Relaxed structures: amorphous SiO2/HfO2 with an oxide layer of 75% V and 25% Al

Each slab has the added oxide between SiO2 below and HfO2 above. Learned potentials melted, quenched and relaxed it. DFT then relaxed only its middle, for up to 12 steps.

A slab (Al2Hf24O114Si24V6), relaxed in r2SCAN:
170
Lattice="10.5 0 0 0 10.5 0 0 0 30" pbc="T T F"
O 8.124 0.929 5.433
O 9.106 3.44 5.634
O 7.974 6.078 5.577
O 5.513 0.102 5.747
O 0.269 1.223 5.705
O 7.489 8.835 5.65
Si 9.298 1.867 6.071
Si 7.098 10.354 6.095
O 2.879 0.58 6.245
O 4.642 2.486 6.338
Si 7.268 7.373 6.331
Si 8.251 4.642 6.356
O 5.643 7.14 6.37
O 1.047 9.253 6.51
Si 1.318 0.357 6.626
Si 4.408 0.924 6.63
O 6.774 4.021 6.556
O 4.247 4.987 6.593
O 2.831 7.26 6.689
Si 5.257 3.793 7.024
Si 4.265 6.544 7.013
Si 1.547 7.996 7.416
O 7.22 0.104 7.707
O 9.171 1.807 7.692
O 9.016 5.047 7.745
O 0.276 7.023 7.699
O 8.074 7.434 7.764
O 4.71 0.629 8.22
O 1.049 0.831 8.163
Si 9.333 6.546 8.319
O 5.75 8.758 8.523
O 5.366 3.629 8.637
O 4.401 6.579 8.635
Si 10.263 1.562 8.844
O 2.059 8.61 8.824
Si 6.03 10.327 8.761
O 2.837 3.448 9.197
O 0.172 3.071 9.287
Si 5.155 7.676 9.537
Si 4.315 3.314 9.845
O 9.418 6.592 9.932
O 9.757 0.668 10.12
Si 1.486 3.517 10.081
O 6.349 0.355 10.194
O 4.192 8.6 10.438
Si 2.592 8.817 10.352
O 6.285 7.048 10.481
O 1.432 5.011 10.632
O 4.174 1.887 10.684
O 2.353 10.359 10.884
O 4.609 4.406 10.999
O 1.649 2.386 11.23
O 2.055 7.542 11.178
O 9.943 8.753 11.29
Si 2.839 1.319 11.448
Si 9.567 7.167 11.453
Si 9.548 10.311 11.502
Si 6.72 0.74 11.685
O 7.056 2.325 11.835
Si 1.719 6.092 11.798
O 7.998 10.332 11.978
Si 6.572 7.098 12.076
O 8.164 6.984 12.245
O 0.193 6.371 12.335
Si 4.525 4.863 12.55
O 5.519 0.422 12.726
O 2.97 5.467 12.712
O 10.249 0.437 12.811
O 5.59 6.047 12.787
O 6.105 8.474 12.763
O 3.414 9.158 12.919
O 3.068 1.505 13.097
O 7.823 4.406 13.25
Si 4.984 9.487 13.246
V 6.982 3.106 13.427
O 5.182 3.671 13.513
O 0.768 2.598 13.905
O 1.586 7.932 14.34
O 8.033 2.03 14.425
V 2.194 2.072 14.527
V 2.551 9.153 14.523
Hf 9.848 1.13 14.598
O 1.548 0.152 14.768
O 4.702 9.479 14.832
O 2.744 3.596 15.316
O 9.448 10.095 15.784
O 3.48 1.363 16.075
O 6.917 9.607 16.229
O 0.822 1.899 16.276
O 10.164 4.772 16.281
O 2.821 9.103 16.355
Al 3.937 3.033 16.528
O 8.072 7.382 16.723
V 8.383 9.094 16.825
Hf 4.859 9.764 16.79
O 5.661 3.262 16.865
Hf 1.899 0.256 17.055
Hf 1.099 3.824 17.225
O 10.358 8.102 17.438
Hf 9.514 6.177 17.511
O 5.118 7.978 17.512
O 6.034 0.725 17.707
O 3.125 3.68 17.953
V 6.262 2.279 18.151
O 3.559 0.157 18.265
O 0.823 5.483 18.402
O 8.41 9.734 18.498
O 8.342 4.757 18.635
O 0.779 0.126 18.738
O 0.326 2.908 18.822
O 7.858 2.197 18.885
O 4.16 5.93 19.131
V 4.955 7.454 19.146
Hf 10.403 8.762 19.293
O 5.164 2.343 19.461
Al 9.232 3.307 19.521
O 9.369 6.963 19.688
O 6.562 7.297 19.773
Hf 3.958 4.074 19.899
O 4.226 8.706 19.921
O 1.373 7.732 20.046
Hf 4.078 0.406 20.238
Hf 7.979 0.473 20.253
O 2.804 2.174 20.292
Hf 7.65 5.749 20.322
Hf 0.754 5.951 20.349
Hf 0.988 1.327 20.43
O 9.46 1.887 20.652
O 5.993 4.593 20.716
O 6.075 10.442 20.692
O 9.492 4.609 20.825
O 2.337 4.729 20.821
O 9.479 9.792 20.841
O 2.305 10.245 20.868
O 0.717 0.692 22.462
O 4.216 0.699 22.459
O 7.716 0.699 22.461
O 0.72 5.942 22.466
O 4.217 5.95 22.463
O 7.716 5.951 22.466
O 0.717 8.666 22.647
O 0.719 3.416 22.656
O 4.218 3.424 22.659
O 7.721 3.425 22.654
O 4.218 8.672 22.661
O 7.716 8.673 22.659
Hf 2.467 4.537 22.949
Hf 5.969 4.542 22.944
Hf 9.471 4.539 22.948
Hf 2.466 9.786 22.94
Hf 5.967 9.789 22.946
Hf 9.468 9.788 22.942
Hf 0.717 1.948 24.047
Hf 4.216 1.951 24.045
Hf 7.718 1.955 24.043
Hf 0.717 7.203 24.045
Hf 4.216 7.201 24.05
Hf 7.717 7.205 24.05
O 2.466 0.656 24.412
O 5.964 0.661 24.416
O 9.466 0.658 24.414
O 2.47 5.909 24.42
O 5.965 5.91 24.418
O 9.467 5.91 24.419
O 2.465 3.098 24.477
O 5.97 3.101 24.469
O 9.467 3.1 24.474
O 2.462 8.351 24.471
O 5.968 8.352 24.478
O 9.471 8.353 24.47

A slab (Al2Hf24O114Si24V6), relaxed in r2SCAN:
170
Lattice="10.5 0 0 0 10.5 0 0 0 30" pbc="T T F"
O 7.371 4.934 5.506
O 4.651 5.591 5.478
O 9.384 2.866 5.747
O 2.756 3.813 5.714
O 6.246 7.569 5.692
O 1.428 1.684 5.753
O 9.777 0.232 6.017
Si 6.162 5.963 5.995
O 4.251 1.66 6.18
Si 10.389 1.69 6.321
Si 8.045 3.649 6.334
Si 3.29 5.213 6.296
O 2.093 6.323 6.309
O 6.211 10.37 6.318
Si 2.782 2.344 6.402
O 6.855 2.518 6.357
O 8.3 8.687 6.466
Si 6.706 8.83 6.638
O 0.492 8.458 6.656
Si 5.757 1.38 6.793
Si 9.676 9.382 6.901
Si 1.117 7.121 7.347
O 6.214 5.723 7.6
O 8.59 4.231 7.774
O 3.717 4.89 7.826
O 10.267 6.33 7.833
O 10.495 1.789 7.953
O 2.528 2.356 8.02
O 6.161 8.542 8.135
O 5.701 1.542 8.405
O 9.468 9.701 8.472
O 0.676 4.146 8.638
Si 9.78 4.975 8.599
Si 5.046 5.304 8.632
O 2.06 7.514 8.618
Si 1.121 2.605 8.794
O 5.644 4.026 9.425
Si 5.245 8.171 9.512
O 4.895 6.584 9.585
Si 5.802 2.455 9.787
Si 2.13 8.28 10.017
O 3.733 8.761 9.997
Si 9.944 9.573 10.004
O 9.589 5.534 10.126
O 1.097 9.551 10.07
O 1.195 1.835 10.169
O 7.263 2.159 10.51
O 9.478 8.134 10.619
O 6.288 8.56 10.692
O 9.176 0.265 10.786
O 4.564 2.215 10.834
O 1.369 7.118 10.944
Si 10.266 6.761 11.011
Si 8.494 1.595 11.437
Si 0.828 2.087 11.713
O 9.776 2.612 11.687
O 2.117 3.014 12.11
Si 3.653 2.404 12.175
Si 6.585 8.239 12.244
O 7.146 6.719 12.463
O 0.93 0.73 12.595
O 9.94 6.327 12.555
O 3.535 0.909 12.787
O 7.907 1.284 12.925
O 7.673 9.222 12.893
O 3.351 6.445 12.993
O 2.418 9.015 12.971
O 5.21 8.436 13.068
O 4.34 3.432 13.223
Si 2.236 0.1 13.348
V 8.453 6.059 13.449
V 3.641 7.867 13.588
O 8.104 4.462 13.714
Si 7.857 10.48 13.895
O 9.253 10.296 14.7
O 2.136 0.236 14.923
V 4.641 3.655 14.938
O 6.667 0.095 14.973
O 8.547 6.798 14.957
O 6.204 3.114 15.092
Al 8.001 3.563 15.347
O 3.803 7.761 15.348
O 4.501 5.284 15.489
O 9.748 3.442 15.568
O 3.624 2.837 16.047
Si 9.803 10.097 16.208
O 7.408 4.995 16.291
O 0.407 8.902 16.313
O 6.752 7.907 16.549
V 3.621 6.519 16.638
O 1.957 6.665 16.725
Hf 6.14 9.854 16.708
O 0.164 0.881 16.754
V 7.864 6.639 16.81
O 4.218 10.079 16.823
Hf 2.263 10.403 16.849
O 7.871 2.589 16.958
O 8.539 9.879 17.223
Hf 10.062 2.797 17.343
O 9.406 6.973 17.63
Al 0.702 7.675 17.631
O 3.597 4.832 17.748
V 3.482 3.184 17.971
O 1.169 3.937 18.014
O 4.393 7.193 17.983
O 2.428 1.506 18.073
Hf 7.032 3.905 18.168
O 5.158 2.712 18.283
O 7.12 6.042 18.341
O 1.72 9.138 18.377
O 6.461 0.213 18.464
O 9.002 4.152 18.646
O 9.355 1.561 19.165
O 1.273 6.858 19.196
Hf 8.533 10.269 19.265
O 3.088 3.277 19.72
Hf 1.635 4.878 19.724
O 9.643 8.601 19.759
Hf 8.533 6.816 19.877
Hf 5.673 1.357 19.986
O 7.06 2.849 19.959
O 6.897 7.939 20.011
Hf 1.907 1.546 20.105
Hf 4.943 7.214 20.099
Hf 1.61 8.563 20.295
O 3.587 8.525 20.432
O 3.76 0.747 20.545
O 0.595 3.054 20.477
Hf 9.068 3.372 20.489
O 3.653 5.698 20.546
O 10.327 5.387 20.62
O 0.716 10.496 20.574
O 7.209 0.275 20.705
O 7.533 5.253 20.689
O 1.96 1.645 22.239
O 5.454 1.643 22.233
O 8.963 1.646 22.231
O 1.96 6.893 22.236
O 5.457 6.894 22.236
O 8.961 6.897 22.233
O 1.958 4.371 22.429
O 5.455 4.372 22.425
O 8.957 4.374 22.426
O 1.96 9.62 22.427
O 5.456 9.622 22.431
O 8.96 9.626 22.427
Hf 0.211 0.242 22.72
Hf 3.707 0.241 22.725
Hf 7.208 0.24 22.718
Hf 0.207 5.491 22.719
Hf 3.706 5.492 22.721
Hf 7.207 5.491 22.719
Hf 1.957 2.907 23.821
Hf 5.456 2.906 23.814
Hf 8.957 2.905 23.814
Hf 1.958 8.156 23.819
Hf 5.457 8.155 23.82
Hf 8.959 8.158 23.816
O 0.208 1.617 24.191
O 3.709 1.617 24.193
O 7.209 1.616 24.184
O 0.205 4.058 24.244
O 3.707 4.059 24.247
O 7.205 4.056 24.24
O 0.208 6.868 24.187
O 3.707 6.866 24.191
O 7.209 6.867 24.188
O 0.208 9.309 24.245
O 7.208 9.307 24.244
O 3.706 9.308 24.251

A slab (Al2Hf24O114Si24V6), relaxed in r2SCAN:
170
Lattice="10.5 0 0 0 10.5 0 0 0 30" pbc="T T F"
O 0.847 8.879 5.341
O 0.932 1.259 5.556
O 0.265 6.257 5.668
O 2.784 7.264 5.683
Si 1.23 7.497 6.111
Si 0.783 10.255 6.192
O 1.045 3.868 6.261
O 8.918 4.305 6.33
O 5.348 8.243 6.293
O 4.71 5.647 6.421
Si 4.135 7.156 6.54
Si 10.377 4.962 6.575
Si 1.398 2.364 6.685
O 9.794 10.191 6.788
O 8.168 1.87 6.912
O 2.973 2.084 6.987
O 4.761 0.127 7.077
O 6.418 3.913 7.108
O 2.071 10.156 7.21
Si 7.937 3.423 7.285
O 7.31 9.97 7.293
Si 5.804 9.42 7.361
Si 8.584 0.428 7.535
Si 3.33 0.616 7.617
Si 5.347 4.935 7.737
O 1.03 7.616 7.74
O 0.608 2.029 8.066
O 10.328 5.417 8.137
O 3.703 7.353 8.099
O 4.253 4.157 8.646
O 5.888 6.121 8.759
O 8.192 3.64 8.858
Si 0.256 6.779 8.905
O 5.713 8.797 8.865
O 9.165 0.664 9.057
O 3.46 0.611 9.224
Si 4.938 7.411 9.155
Si 0.02 1.434 9.421
O 9.525 7.685 9.474
O 1.337 6.552 10.084
O 0.991 0.446 10.183
O 10.237 2.71 10.325
Si 8.832 3.457 10.333
Si 4.082 3.874 10.257
Si 2.525 0.04 10.443
O 2.399 8.949 10.637
O 5.328 2.953 10.724
O 2.706 3.101 10.677
O 4.659 7.5 10.729
Si 9.158 8.064 11.018
O 9.145 4.836 11.103
O 7.833 2.543 11.236
Si 1.595 7.668 11.248
O 4.092 5.13 11.271
O 8.514 9.513 11.365
O 7.98 7.056 11.49
O 2.989 0.781 11.821
O 0.109 8.014 11.809
Si 6.471 3.139 11.854
Si 4.121 6.588 11.946
Si 2.526 2.32 12.102
O 6.759 4.723 12.11
Si 8.143 5.583 12.145
O 2.597 7.022 12.336
O 1.001 2.376 12.642
Si 8.273 9.861 12.936
O 9.085 0.738 13.197
O 6.026 2.351 13.204
O 3.411 3.003 13.294
O 5.032 6.817 13.258
O 6.671 10.195 13.29
O 8.7 5.774 13.62
V 10.322 1.802 13.827
O 8.645 8.646 13.887
V 4.793 2.988 14.37
O 5.405 4.442 14.453
O 9.497 3.16 14.631
Al 8.403 7.122 14.642
O 0.596 0.982 14.924
Si 5.19 7.091 14.854
V 5.974 10.172 14.872
O 5.006 8.753 14.998
O 4.981 1.085 15.237
O 6.744 6.869 15.371
O 4.172 6.318 15.788
O 7.248 10.097 15.941
O 4.019 3.226 16.149
O 9.106 7.014 16.234
V 9.201 3.226 16.379
O 7.868 2.189 16.714
O 0.991 5.242 16.673
Al 4.268 4.929 16.817
O 2.349 0.261 17.033
O 8.698 4.672 17.039
Hf 3.978 1.331 17.145
O 0.159 2.696 17.076
V 0.038 6.541 17.294
O 1.006 7.773 17.307
O 5.901 4.862 17.543
Hf 7.353 6.476 17.498
O 5.485 0.098 17.822
Hf 7.493 0.547 17.825
O 9.43 0.051 18.073
O 6.103 7.794 18.106
O 3.258 5.194 18.265
Hf 0.986 0.709 18.368
O 2.504 2.325 18.359
Hf 1.462 4.083 18.366
O 4.917 2.409 18.72
O 8.867 7.408 18.681
O 0.172 5.557 18.973
O 3.522 9.194 19.02
Hf 6.246 3.796 19.227
O 7.758 2.307 19.447
O 0.057 2.471 19.355
O 0.734 9.432 19.392
O 7.448 5.426 19.46
Hf 5.416 9.082 19.451
O 7.368 9.874 19.547
Hf 9.278 9.201 19.781
O 2.032 0.801 20.273
Hf 3.493 2.186 20.304
O 2.297 4.083 20.327
Hf 3.398 5.874 20.313
Hf 9.189 5.929 20.258
V 9.247 2.305 20.415
Hf 2.401 9.207 20.547
O 2.09 7.235 20.56
O 4.966 4.141 20.715
O 4.86 7.49 20.725
O 4.709 0.558 20.799
O 9.65 0.648 20.824
O 9.583 4.001 20.9
O 9.897 7.646 20.919
O 3.533 2.322 22.437
O 8.781 2.321 22.434
O 3.528 5.814 22.439
O 8.778 5.814 22.441
O 3.532 9.313 22.441
O 8.78 9.311 22.439
O 0.806 2.317 22.634
O 6.057 2.316 22.629
O 0.804 5.816 22.643
O 6.055 5.815 22.637
O 0.806 9.313 22.637
O 6.056 9.314 22.634
Hf 4.944 0.566 22.923
Hf 10.194 0.566 22.921
Hf 4.94 4.065 22.922
Hf 10.191 4.065 22.926
Hf 4.941 7.563 22.923
Hf 10.191 7.565 22.929
Hf 2.278 2.316 24.021
Hf 7.528 2.316 24.018
Hf 2.277 5.814 24.026
Hf 7.526 5.814 24.024
Hf 2.277 9.314 24.024
Hf 7.526 9.314 24.022
O 1.131 0.566 24.447
O 3.571 0.567 24.393
O 6.381 0.567 24.447
O 8.82 0.568 24.388
O 3.569 4.065 24.396
O 6.379 4.064 24.447
O 8.82 4.064 24.398
O 3.568 7.564 24.394
O 6.378 7.566 24.45
O 8.818 7.565 24.399
O 1.129 4.064 24.453
O 1.128 7.567 24.457
